Relaxed surfaces of WV3 (Pm-3n)

Miller indices refer to the conventional cell with roughly a = 4.8 Å. A slab's termination, or an adsorbate's site, needn't be the most stable one. Unless it was free, the lattice is the bulk crystal's, which may come from another functional.

A (100) slab (36 V and 12 W atoms), relaxed in r2SCAN:
48
Lattice="6.8466 0 0 0 6.8466 0 0 0 29.2639" pbc="T T F"
V 1.712 1.712 7.581
W 3.437 3.437 8.459
W 6.833 6.833 8.459
V 4.206 0.939 8.764
V 6.064 2.484 8.764
V 0.939 4.206 8.764
V 2.484 6.064 8.764
V 5.135 5.135 9.655
V 1.712 1.712 9.845
V 6.019 0.848 10.954
V 4.251 2.576 10.954
V 2.576 4.251 10.954
V 0.848 6.019 10.954
W 6.835 3.435 11.082
W 3.435 6.835 11.082
V 5.135 5.135 12.146
V 1.712 1.712 12.237
W 3.432 3.432 13.377
W 6.838 6.838 13.377
V 4.28 0.862 13.463
V 5.99 2.562 13.463
V 0.862 4.28 13.463
V 2.562 5.99 13.463
V 5.135 5.135 14.608
V 1.712 1.712 14.656
V 5.985 0.857 15.801
V 4.285 2.566 15.801
V 2.566 4.285 15.801
V 0.857 5.985 15.801
W 3.415 0.008 15.887
W 0.008 3.415 15.887
V 5.135 5.135 17.027
V 1.712 1.712 17.118
W 0.011 0.011 18.182
W 3.412 3.412 18.182
V 4.271 0.827 18.31
V 5.999 2.596 18.31
V 0.827 4.271 18.31
V 2.596 5.999 18.31
V 5.135 5.135 19.419
V 1.712 1.712 19.609
V 5.907 0.783 20.5
V 4.363 2.641 20.5
V 2.641 4.363 20.5
V 0.783 5.907 20.5
W 3.41 0.014 20.805
W 0.014 3.41 20.805
V 5.135 5.135 21.683

A (100) slab (18 V and 6 W atoms), relaxed in r2SCAN with the first 8 atoms held:
24
Lattice="4.8413 0 0 0 4.8413 0 0 0 28.0536" pbc="T T F"
V 0 2.421 12.211
W 0 0 13.422
V 2.421 1.21 13.422
V 2.421 3.631 13.422
V 0 2.421 14.632
V 1.21 0 15.842
V 3.631 0 15.842
W 2.421 2.421 15.842
V 0 2.421 7.52
W 0 0 8.473
V 2.421 1.237 8.716
V 2.421 3.604 8.716
V 0 2.421 9.752
V 1.186 0 10.98
V 3.656 0 10.98
W 2.421 2.421 11.06
V 0 2.421 17.07
W 0 0 18.224
V 2.421 1.236 18.267
V 2.421 3.605 18.267
V 0 2.421 19.568
V 1.296 0 20.464
V 3.546 0 20.464
W 2.421 2.421 20.705

A (110) slab (18 V and 6 W atoms), relaxed in r2SCAN with the first 8 atoms held:
24
Lattice="4.8413 0 0 0 6.8466 0 0 0 24.1541" pbc="T T F"
V 0 4.279 10.793
V 2.421 5.991 10.793
W 0 0 11.649
W 2.421 3.423 11.649
V 2.421 0.856 12.505
V 0 2.567 12.505
V 1.21 5.135 13.361
V 3.631 5.135 13.361
V 0 1.148 7.605
V 2.421 2.276 7.605
W 0 3.552 8.209
W 2.421 6.718 8.209
V 2.421 4.135 9.093
V 0 6.135 9.093
V 1.21 1.712 9.982
V 3.631 1.712 9.982
V 0 0.85 14.227
V 2.421 2.573 14.227
W 0 3.528 15.096
W 2.421 6.742 15.096
V 2.421 4.325 15.974
V 0 5.945 15.974
V 1.21 1.712 16.5
V 3.631 1.712 16.5

A (210) slab (60 V and 20 W atoms), relaxed in r2SCAN:
80
Lattice="9.6826 0 0 0 10.8255 0 0 0 25.5655" pbc="T T F"
W 0 0.394 7.587
V 4.841 4.217 8.109
V 0 4.456 8.097
W 2.345 3.144 8.387
W 7.338 3.144 8.387
V 2.246 0.47 8.492
V 7.436 0.47 8.492
V 2.404 5.581 8.507
V 7.279 5.581 8.507
V 1.016 8.839 8.539
V 8.667 8.839 8.539
V 3.643 8.678 8.686
V 6.039 8.678 8.686
V 4.841 2.306 9.016
V 0 2.269 9.235
W 4.841 6.418 9.397
W 0 6.485 9.473
V 4.841 0.083 9.961
V 0 0.037 10.217
V 2.438 6.962 10.513
V 7.244 6.962 10.513
V 2.389 1.686 10.621
V 7.294 1.686 10.621
V 3.63 4.288 10.629
V 6.053 4.288 10.629
W 2.448 9.752 10.63
W 7.235 9.752 10.63
V 1.205 4.32 10.674
V 8.477 4.32 10.674
V 4.841 8.629 11.092
V 0 8.631 11.171
W 4.841 2.126 11.698
W 0 2.181 11.871
V 4.841 6.41 12.139
V 0 6.505 12.253
V 2.398 8.083 12.747
V 7.285 8.083 12.747
V 3.621 0.018 12.785
V 6.062 0.018 12.785
V 2.444 2.743 12.818
V 7.239 2.743 12.818
W 2.421 5.413 12.783
W 7.262 5.413 12.783
V 1.22 10.807 12.78
V 8.462 10.807 12.78
V 4.841 4.321 13.313
V 0 4.415 13.427
W 4.841 8.644 13.694
W 0 8.7 13.867
V 4.841 2.195 14.394
V 0 2.197 14.473
W 2.393 1.074 14.936
W 7.289 1.074 14.936
V 1.212 6.537 14.936
V 3.636 6.505 14.891
V 6.046 6.505 14.891
V 8.471 6.537 14.936
V 2.453 9.14 14.945
V 7.23 9.14 14.945
V 2.403 3.864 15.053
V 7.28 3.864 15.053
V 4.841 10.788 15.348
V 0 10.742 15.605
W 4.841 4.341 16.092
W 0 4.407 16.168
V 4.841 8.557 16.33
V 0 8.519 16.549
V 1.198 2.147 16.879
V 8.484 2.147 16.879
V 3.825 1.987 17.027
V 5.857 1.987 17.027
V 2.437 5.244 17.059
V 7.245 5.244 17.059
V 2.595 10.356 17.073
V 7.088 10.356 17.073
W 2.496 7.682 17.178
W 7.186 7.682 17.178
V 4.841 6.37 17.469
V 0 6.608 17.456
W 4.841 10.432 17.979

A (211) slab (36 V and 12 W atoms), relaxed in r2SCAN:
48
Lattice="6.8466 0 0 0 8.3854 0 0 0 25.6105" pbc="T T F"
V 1.958 3.848 7.657
V 4.888 8.041 7.657
W 6.666 2.707 7.872
W 0.181 6.899 7.872
V 1.529 0.638 8.009
V 5.318 4.831 8.009
V 4.186 2.193 8.438
V 2.66 6.386 8.438
V 5.998 0.691 9.465
V 0.848 4.883 9.465
V 1.654 2.083 9.84
W 3.438 4.186 9.765
V 5.192 6.276 9.84
W 3.409 8.378 9.765
V 6.008 3.455 10.363
V 0.839 7.648 10.363
V 4.26 2.072 11.296
V 2.586 6.265 11.296
V 1.716 3.487 11.796
V 5.13 7.68 11.796
W 6.835 1.401 11.87
W 0.012 5.593 11.87
V 2.572 0.667 12.29
V 4.275 4.859 12.29
V 5.995 3.526 13.321
V 0.851 7.719 13.321
W 3.412 2.792 13.741
W 3.435 6.985 13.741
V 5.14 0.705 13.815
V 1.707 4.898 13.815
V 0.837 2.121 14.314
V 6.01 6.313 14.314
V 2.585 0.738 15.247
V 4.262 4.93 15.247
W 0.015 0.007 15.846
V 5.078 2.11 15.771
W 6.832 4.2 15.846
V 1.769 6.302 15.771
V 2.575 3.502 16.145
V 4.272 7.695 16.145
V 0.763 2 17.172
V 6.084 6.192 17.172
V 4.952 3.555 17.602
V 1.894 7.747 17.602
W 3.242 1.486 17.738
W 3.604 5.679 17.738
V 5.382 0.345 17.954
V 1.465 4.537 17.954

A (310) slab (84 V and 28 W atoms), relaxed in r2SCAN:
112
Lattice="4.8413 0 0 0 30.619 0 0 0 25.4567" pbc="T T F"
V 1.153 28.302 7.719
V 3.688 28.302 7.719
V 2.421 0.225 7.926
V 2.421 15.73 7.917
V 0 4.138 7.983
V 0 19.421 7.968
W 2.421 2.969 8.064
W 2.421 18.294 8.097
W 0 26.043 8.135
W 0 11.011 8.386
V 2.421 5.337 8.523
V 2.421 20.687 8.492
V 0 1.98 8.71
V 0 17.258 8.718
V 1.101 8.527 8.991
V 3.74 8.527 8.991
V 1.142 23.793 9.033
V 3.699 23.793 9.033
V 2.421 10.959 9.273
V 2.421 26.317 9.281
V 0 30.303 9.275
V 0 15.064 9.359
W 0 6.093 9.523
W 2.421 13.721 9.469
W 0 21.369 9.525
W 2.421 29.093 9.779
V 2.421 1.218 10.054
V 0 12.719 10.145
V 2.421 16.434 10.078
V 0 27.921 10.129
V 1.204 3.795 10.484
V 3.637 3.795 10.484
V 1.214 19.092 10.466
V 3.627 19.092 10.466
V 2.421 6.424 10.68
V 2.421 21.736 10.7
V 0 10.338 10.813
V 0 25.616 10.798
W 2.421 9.146 11.197
W 0 1.505 11.293
W 0 16.836 11.34
W 2.421 24.468 11.25
V 0 7.985 11.511
V 2.421 11.907 11.544
V 0 23.292 11.501
V 2.421 27.148 11.629
V 1.239 14.527 11.902
V 3.603 14.527 11.902
V 1.213 29.859 12.025
V 3.628 29.859 12.025
V 0 5.711 12.279
V 0 21.016 12.266
V 2.421 1.953 12.407
V 2.421 17.266 12.369
W 2.421 4.593 12.728
W 0 12.261 12.746
W 2.421 19.902 12.728
W 0 27.544 12.711
V 2.421 7.233 13.05
V 2.421 22.539 13.088
V 0 3.475 13.178
V 0 18.789 13.19
V 1.213 9.946 13.432
V 3.628 9.946 13.432
V 1.239 25.277 13.555
V 3.603 25.277 13.555
V 2.421 12.657 13.827
V 0 1.2 13.946
V 2.421 27.898 13.913
V 0 16.513 13.956
W 0 22.969 14.117
W 0 7.681 14.163
W 2.421 15.337 14.207
W 2.421 0.039 14.259
V 0 29.466 14.644
V 0 14.188 14.658
V 2.421 2.762 14.777
V 2.421 18.069 14.757
V 1.204 5.391 14.973
V 3.637 5.391 14.973
V 1.214 20.713 14.991
V 3.627 20.713 14.991
V 0 11.884 15.328
V 0 27.085 15.312
V 2.421 7.968 15.403
V 2.421 23.371 15.379
W 2.421 10.712 15.677
W 0 3.093 15.933
W 0 18.436 15.932
W 2.421 26.084 15.988
V 0 24.741 16.098
V 0 9.502 16.182
V 2.421 13.487 16.176
V 2.421 28.846 16.184
V 1.142 16.011 16.423
V 3.699 16.011 16.423
V 1.101 0.659 16.466
V 3.74 0.659 16.466
V 0 7.206 16.747
V 0 22.547 16.739
V 2.421 3.848 16.933
V 2.421 19.117 16.965
W 0 28.794 17.07
W 0 13.762 17.322
W 2.421 6.217 17.393
W 2.421 21.511 17.359
V 0 5.048 17.474
V 2.421 8.961 17.53
V 0 20.383 17.488
V 2.421 24.075 17.54
V 1.153 11.503 17.738
V 3.688 11.503 17.738

A (111) slab (48 V and 16 W atoms), relaxed in r2SCAN:
64
Lattice="6.8466 0 0 0 11.8587 0 0 0 25.9205" pbc="T T F"
V 6.115 2.272 7.634
V 1.963 4.123 7.686
V 5.572 5.353 7.663
W 3.345 6.107 8.134
W 6.571 0.033 8.237
V 4.05 0.532 8.732
V 5.237 7.879 8.793
V 1.686 2.083 8.861
V 4.291 3.438 8.854
V 0.749 6.372 8.896
V 1.131 9.208 8.933
W 3.56 9.868 9.38
W 0.011 3.967 9.476
V 6.034 10.389 10.087
V 1.732 11.832 10.069
V 5.989 1.456 10.193
V 2.631 4.491 10.228
V 5.098 5.937 10.234
V 2.576 7.423 10.224
W 3.432 1.949 10.868
W 6.836 7.931 10.871
V 1.763 9.911 11.544
V 4.272 11.338 11.549
V 0.873 2.464 11.593
V 5.17 3.934 11.599
V 0.859 5.452 11.589
V 4.244 8.473 11.557
W 0.013 11.839 12.22
W 3.44 5.943 12.291
V 1.725 7.958 12.947
V 5.989 9.429 12.949
V 2.566 0.453 12.972
V 5.148 1.924 12.973
V 2.588 3.424 12.961
V 6.012 6.458 12.96
W 0.016 3.94 13.63
W 3.436 9.902 13.7
V 4.282 4.43 14.332
V 1.747 5.948 14.322
V 4.296 7.418 14.328
V 0.82 1.409 14.363
V 0.849 10.403 14.372
V 5.186 11.83 14.376
W 3.413 1.952 15.049
W 0.009 7.934 15.053
V 5.999 2.46 15.696
V 1.675 3.945 15.686
V 6.055 5.391 15.693
V 2.565 8.426 15.728
V 2.61 11.352 15.833
V 5.156 9.909 15.851
W 3.434 5.915 16.445
W 0.137 0.015 16.54
V 4.554 0.674 16.988
V 4.172 3.51 17.024
V 1.814 2.003 17.128
V 0.867 6.444 17.066
V 5.109 7.799 17.06
V 0.627 9.35 17.189
W 3.147 9.849 17.683
W 6.768 3.775 17.786
V 5.387 5.76 18.235
V 2.149 4.53 18.258
V 2.692 7.611 18.287

A (321) slab (48 V and 16 W atoms), relaxed in r2SCAN:
64
Lattice="8.3854 0 0 2.7951 10.4584 0 0 0 24.4442" pbc="T T F"
V 4.975 5.098 7.56
V 3.294 8.27 7.618
W 9.644 9.667 7.701
V 7.9 1.383 7.902
V 9.212 7.024 7.871
W 5.736 9.854 7.911
V 4.886 0.954 8.099
V 3.693 3.693 8.054
V 8.909 4.389 8.709
V 2.232 1.761 8.845
V 6.322 3.247 8.939
W 2.779 6.009 8.927
W 6.954 6.011 8.877
V 7.79 8.587 9.11
V 4.831 7.72 9.234
V 3.506 10.285 9.396
V 6.311 0.495 10.002
V 10.46 8.414 10.036
V 4.956 4.896 10.25
W 4.232 2.272 10.295
W 8.379 2.257 10.259
V 6.289 10.082 10.281
V 2.064 3.99 10.557
V 9.061 6.552 10.596
V 7.656 4.71 11.191
V 6.295 7.292 11.209
V 3.473 6.379 11.548
V 2.106 1.144 11.599
W 4.23 8.963 11.606
W 8.38 8.96 11.662
V 7.711 0.16 11.937
V 6.285 2.782 11.855
V 3.469 3.575 12.507
V 4.896 0.953 12.589
V 9.074 2.591 12.845
W 5.595 5.233 12.782
W 9.746 5.231 12.839
V 2.117 7.814 12.897
V 7.681 6.902 13.235
V 6.319 9.484 13.254
V 4.915 7.642 13.848
V 3.526 10.204 13.887
W 6.948 1.463 14.149
W 2.801 1.478 14.185
V 7.687 4.111 14.163
V 9.02 9.297 14.195
V 4.87 3.241 14.442
V 3.516 5.78 14.409
V 2.084 3.908 15.048
V 9.145 6.474 15.21
V 6.186 5.607 15.334
V 4.858 0.489 15.505
W 2.811 8.185 15.517
V 0.563 1.974 15.599
W 7.022 8.183 15.567
V 5.067 9.804 15.735
V 6.295 2.781 16.346
V 7.488 0.043 16.39
V 3.281 2.352 16.542
W 8.24 4.339 16.533
V 4.763 7.17 16.573
W 4.332 4.527 16.743
V 2.296 5.923 16.826
V 9 9.095 16.884

A (221) slab (84 V and 28 W atoms), relaxed in r2SCAN:
112
Lattice="10.8255 0 0 -4.3302 12.9906 0 0 0 26.0364" pbc="T T F"
W 10.74 0.011 7.496
V 8.513 0.011 7.559
V -1.628 12.602 7.694
V 5.573 3.517 8.043
V 3.083 9.932 8.129
V 9.848 2.48 8.219
V 7.692 9.31 8.275
W -0.897 10.34 8.272
W 1.109 3.909 8.353
V 3.287 5.902 8.366
V 1.026 12.381 8.362
V 7.561 4.253 8.651
V 5.303 10.817 8.724
W 4.272 1.482 8.92
V -0.764 7.753 8.94
V 1.628 1.275 9.049
V 7.153 1.512 8.998
W 1.923 7.907 9.01
V 4.72 7.887 8.975
V -1.148 4.995 9.444
V -3.276 11.504 9.482
V 7.704 7.075 9.632
W 5.459 5.5 9.716
V 9.853 0.548 9.841
V 3.271 3.836 9.779
W 3.24 11.948 9.769
V 1.056 10.343 9.873
V 1.076 5.764 10.193
V -1.082 12.254 10.272
V 0.607 2.916 10.546
W 6.457 9.26 10.523
V 5.945 2.874 10.575
W 8.68 2.869 10.618
V 3.691 9.31 10.606
V -1.62 9.397 10.611
V 5.397 0.052 11.012
V 3.22 6.49 11.037
V 7.601 5.272 11.342
V 3.267 2.005 11.394
W -1.061 6.878 11.381
V 5.381 11.666 11.407
W 1.093 0.337 11.473
V 1.067 8.515 11.46
V 7.587 0.72 11.824
V 5.397 7.129 11.798
V -0.543 4.344 12.188
W 2.17 4.338 12.23
V 4.87 4.313 12.189
V -2.738 10.765 12.244
V 2.678 10.844 12.204
W -0.029 10.85 12.269
V 9.76 1.422 12.618
V 7.614 7.926 12.56
V 3.253 0.196 13.035
W 5.413 1.804 13.018
V 7.572 3.413 13.001
W 3.248 8.3 13.018
V 5.415 9.879 12.971
V 1.081 6.72 13.065
V 1.065 2.187 13.418
V -1.118 8.673 13.476
W 6.525 5.749 13.767
V -1.592 5.834 13.793
V 3.817 5.755 13.832
V -3.787 12.255 13.848
V 1.625 12.286 13.848
W 4.325 12.261 13.807
V 3.238 2.888 14.212
V 1.099 9.471 14.238
V 7.559 1.604 14.642
W 9.732 3.272 14.564
V 1.115 4.933 14.629
V 5.428 8.084 14.576
W 7.556 9.722 14.655
V -1.106 11.327 14.695
V 5.428 3.557 15.024
V 3.276 10.109 14.999
W 2.146 0.74 15.418
V 8.115 7.202 15.425
V 2.804 7.289 15.43
V 4.88 0.734 15.461
V 10.218 0.693 15.49
W 0.039 7.339 15.514
V 7.577 4.345 15.765
V 5.419 10.835 15.843
V 0.973 3.061 16.196
V 5.44 6.256 16.163
W 3.255 4.651 16.268
W 1.037 11.099 16.32
V 3.224 12.763 16.258
V -1.209 9.524 16.404
V -1.054 5.095 16.555
V -3.183 11.604 16.592
V 3.673 2.097 17.038
V 9.197 2.333 16.987
W 4.572 8.692 17.026
W 6.554 2.127 17.116
V 1.775 8.712 17.061
V 7.259 8.846 17.096
V 1.192 5.782 17.312
V -1.066 12.346 17.385
V 5.469 4.218 17.675
V 3.208 10.697 17.671
W 5.386 12.69 17.683
V 0.977 1.128 17.817
W 7.392 6.259 17.765
V -1.197 7.289 17.761
V 3.413 6.668 17.907
V 5.253 0.091 17.993
V 8.123 3.997 18.343
W 0.086 3.597 18.54
V 2.313 3.597 18.478
